Relaxed structures from a DFT study of S substituting for Ni at the coincidence interface of Pnma NiSi(010) with Ta-terminated WC-type TaN(0001)

They can include metastable forms and reference structures, such as a clean host or a free molecule. Learned potentials proposed many of the starting structures, and made any amorphous part.

A slab (N57Ni71SSi72Ta76), relaxed in r2SCAN with the first 58 atoms held:
277
Lattice="5.1101 5.5699 0 -15.3303 11.1397 0 0 0 34.4" pbc="T T F"
N -0.074 0.085 13.691
N -1.903 2.437 13.698
N 1.021 2.714 13.693
N -3.801 4.75 13.738
N -0.84 5.051 13.725
N 2.139 5.364 13.677
N 0.242 7.666 13.691
N -10.554 9.184 13.733
N -7.588 9.476 13.725
N -4.634 9.766 13.745
N -12.416 11.509 13.699
N -9.488 11.824 13.68
N -6.497 12.125 13.7
N -11.359 14.149 13.678
N -8.415 14.457 13.674
N -8.675 6.841 13.757
N -5.695 7.109 13.754
N -2.747 7.384 13.77
N -1.7 10.045 13.775
Ta 0.819 4.392 15.137
Ta 1.862 7.042 15.098
Ta -7.904 11.197 15.1
Ta -12.706 13.131 15.128
Ta -9.766 13.466 15.105
Ta -6.839 13.784 15.136
Ta -0.34 1.745 15.156
Ta -2.147 4.115 15.248
Ta 3.726 4.629 15.182
Ta -7.13 6.185 15.24
Ta -4.139 6.348 15.224
Ta -1.116 6.737 15.195
Ta -8.928 8.512 15.241
Ta -5.986 8.781 15.188
Ta -3.072 9.076 15.245
Ta -0.087 9.301 15.15
Ta -13.846 10.562 15.159
Ta -10.824 10.837 15.226
Ta -4.951 11.445 15.183
Si 2.403 5.701 17.246
Ni -6.505 12.171 17.19
Ni 1.123 1.718 17.268
Si -0.159 3.743 17.339
Ni 0.737 7.537 17.307
Si -10.601 8.76 17.346
Si -7.922 10.109 17.319
Si -12.514 11.301 17.301
Si -9.82 14.911 17.269
Ni -1.857 2.303 17.388
Si -2.525 5.937 17.367
Si -5.017 9.732 17.426
Si -2.6 10.581 17.409
Ni -8.991 12.522 17.361
Ni -11.563 13.456 17.361
Si -5.064 4.278 17.529
Ni -9.11 6.964 17.486
Ni -4.237 7.472 17.526
Ni -6.747 7.99 17.485
Ni -1.676 8.162 17.463
Ta -0.317 1.745 6.503
Ta -5.16 3.797 6.535
Ta -2.203 4.093 6.522
Ta 0.757 4.385 6.508
Ta 3.72 4.674 6.5
Ta -7.036 6.135 6.544
Ta -4.082 6.433 6.541
Ta -1.127 6.73 6.529
Ta 1.832 7.024 6.513
Ta -8.913 8.476 6.529
Ta -5.958 8.771 6.539
Ta -3.004 9.069 6.544
Ta -13.758 10.533 6.501
Ta -10.796 10.822 6.509
Ta -7.837 11.113 6.519
Ta -4.88 11.408 6.534
Ta -12.685 13.173 6.499
Ta -9.722 13.462 6.502
Ta -6.761 13.753 6.513
N -0.048 0.083 7.968
N -1.935 2.432 7.981
N 1.026 2.723 7.971
N -3.819 4.775 8.005
N -0.861 5.07 7.99
N 2.1 5.362 7.974
N -8.652 6.82 8.007
N -5.698 7.114 8.014
N -2.743 7.412 8.011
N 0.214 7.707 7.996
N -10.532 9.165 7.986
N -7.575 9.456 7.998
N -4.619 9.752 8.011
N -1.666 10.049 8.014
N -12.418 11.513 7.97
N -9.458 11.803 7.977
N -6.498 12.096 7.99
N -11.344 14.153 7.967
N -8.382 14.444 7.972
Ta -0.329 1.746 9.38
Ta -5.173 3.797 9.415
Ta -2.214 4.092 9.402
Ta 0.746 4.385 9.384
Ta 3.705 4.677 9.376
Ta -7.054 6.139 9.427
Ta -4.097 6.434 9.424
Ta -1.139 6.729 9.409
Ta 1.821 7.023 9.388
Ta -8.934 8.484 9.41
Ta -5.976 8.777 9.42
Ta -3.021 9.071 9.427
Ta -13.776 10.539 9.377
Ta -10.817 10.83 9.387
Ta -7.858 11.123 9.395
Ta -4.899 11.416 9.414
Ta -12.701 13.177 9.376
Ta -9.741 13.469 9.376
Ta -6.782 13.762 9.39
N -0.055 0.083 10.824
N -1.933 2.433 10.835
N 1.022 2.723 10.825
N 2.1 5.359 10.825
N -10.543 9.173 10.845
N -12.426 11.514 10.828
N -9.471 11.806 10.83
N -6.507 12.104 10.843
N -11.352 14.155 10.82
N -8.392 14.45 10.824
N -3.821 4.771 10.866
N -0.863 5.066 10.85
N -8.66 6.827 10.871
N -5.705 7.114 10.878
N -2.748 7.409 10.876
N 0.211 7.704 10.85
N -7.586 9.46 10.856
N -4.627 9.754 10.872
N -1.673 10.047 10.881
Ta -0.326 1.746 12.268
Ta -5.168 3.787 12.303
Ta -2.205 4.087 12.304
Ta 0.755 4.381 12.273
Ta 3.706 4.676 12.266
Ta -7.055 6.138 12.331
Ta -4.093 6.426 12.326
Ta -1.135 6.72 12.303
Ta 1.833 7.02 12.264
Ta -8.935 8.492 12.311
Ta -5.978 8.777 12.313
Ta -3.019 9.066 12.332
Ta -13.778 10.54 12.269
Ta -10.822 10.831 12.288
Ta -7.861 11.127 12.272
Ta -4.901 11.421 12.305
Ta -12.703 13.177 12.261
Ta -9.748 13.473 12.253
Ta -6.784 13.772 12.279
Si -0.544 1.055 18.806
Ni 3.73 4.474 18.804
Si 2.021 2.975 18.875
Ni -14.128 10.656 18.91
Si -7.907 13.846 18.851
Si -3.297 3.031 19.011
Ni -1.583 4.534 19.007
Ni 0.969 5.111 18.956
Si -0.666 6.736 18.994
Ni -11.554 10.014 19.029
Si -10.634 12.145 18.974
Ni -4.052 5.281 19.21
Si -5.77 6.776 19.166
Si -8.229 8.349 19.189
Si -3.151 8.532 19.22
Ni -6.532 9.998 19.186
Si -5.622 12.181 19.24
Ni -1.451 10.083 19.283
Ni -8.997 10.609 19.268
Ni -3.972 10.686 19.326
Ni 1.035 1.658 20.546
Ni -1.574 2.328 20.521
Si 2.68 5.703 20.509
Ni -11.698 13.506 20.531
Si -10.005 15 20.547
Si 0.109 3.83 20.602
Si -12.575 11.311 20.611
Ni 0.986 7.251 20.679
Ni -9.125 12.819 20.677
Si -4.962 3.892 20.85
Si -2.402 5.779 20.777
Ni -1.539 7.945 20.831
Si -10.068 9.369 20.77
Ni -6.627 13.464 20.817
Si -7.48 5.741 20.94
Ni -9.189 7.212 20.921
Ni -4.103 7.264 20.886
Si -4.99 9.44 20.925
Si -7.452 11.264 20.856
Ni -6.647 7.917 20.961
Si -0.586 1.075 22.194
Si 2.001 2.925 22.203
Ni 3.67 4.457 22.191
Ni -14.214 10.73 22.248
Si -3.109 2.928 22.325
Ni -1.429 4.446 22.336
Ni 1.114 5.113 22.262
Si -10.797 12.26 22.271
Si -8.252 14.129 22.345
Si -0.55 6.637 22.412
Ni -11.67 10.054 22.367
Ni -9.136 10.709 22.378
Ni -3.973 5.133 22.498
Si -3.107 8.514 22.54
Si -5.694 12.206 22.536
Si -5.659 6.634 22.582
Si -8.252 8.52 22.566
Ni -6.554 10.019 22.616
Ni -1.419 10.025 22.586
Ni -3.988 10.696 22.581
Ni 1.026 1.686 23.897
Ni -1.497 2.32 23.901
Si 2.709 5.644 23.922
Ni -11.779 13.53 23.92
Si -10.106 15.069 23.924
Si 0.186 3.836 23.952
Ni 1.083 7.211 24.013
Si -12.597 11.358 23.972
Ni -9.242 12.88 23.978
Si -2.338 5.717 24.098
Ni -1.44 7.907 24.146
Si -10.129 9.456 24.079
Si -7.615 11.359 24.104
Ni -6.696 13.525 24.126
Si -4.874 3.865 24.203
Ni -9.228 7.226 24.193
Ni -4.028 7.226 24.219
Ni -6.624 7.893 24.237
Si -4.917 9.405 24.242
Si -7.497 5.718 24.294
Si -0.646 1.007 25.5
Ni -14.206 10.772 25.527
Si -2.922 2.864 25.624
Ni 3.622 4.401 25.601
Ni -1.312 4.462 25.641
Ni 1.166 5.012 25.613
Ni -6.617 10.062 25.679
Ni -11.723 10.189 25.743
Ni -9.179 10.709 25.702
Si -10.722 12.434 25.653
Si -8.34 14.224 25.656
Si 1.94 2.761 25.773
Si -0.401 6.6 25.79
Si -8.336 8.599 25.77
Si -2.984 8.555 25.786
Si -5.85 12.203 25.848
Ni -3.888 5.078 25.907
Ni -1.288 10.041 25.938
Ni -4.088 10.754 25.899
Si -5.609 6.646 25.958
Ni 1.423 7.051 27.235
Ni 0.722 1.357 27.294
Ni -3.975 7.324 27.333
Ni -9.372 7.359 27.26
Ni -6.778 8.07 27.336
Si -12.534 11.647 27.336
Ni -6.925 13.554 27.268
Ni -11.57 13.782 27.336
Si 0.075 3.625 27.414
Si -7.554 6.012 27.435
Ni -1.367 7.831 27.357
Si -4.699 3.563 27.493
Si -2.258 5.817 27.455
Si -10.255 9.418 27.459
Si -7.827 11.424 27.467
Si -10.313 15.839 27.493
Si 2.327 4.806 27.623
Si -5.099 9.484 27.557
Ni -2.389 3.613 27.728
Ni -10.25 11.644 27.737
Si -1.497 1.484 27.844
Ni -2.955 9.537 27.843
Si -9.2 13.654 27.908
S -6.844 9.942 28.843
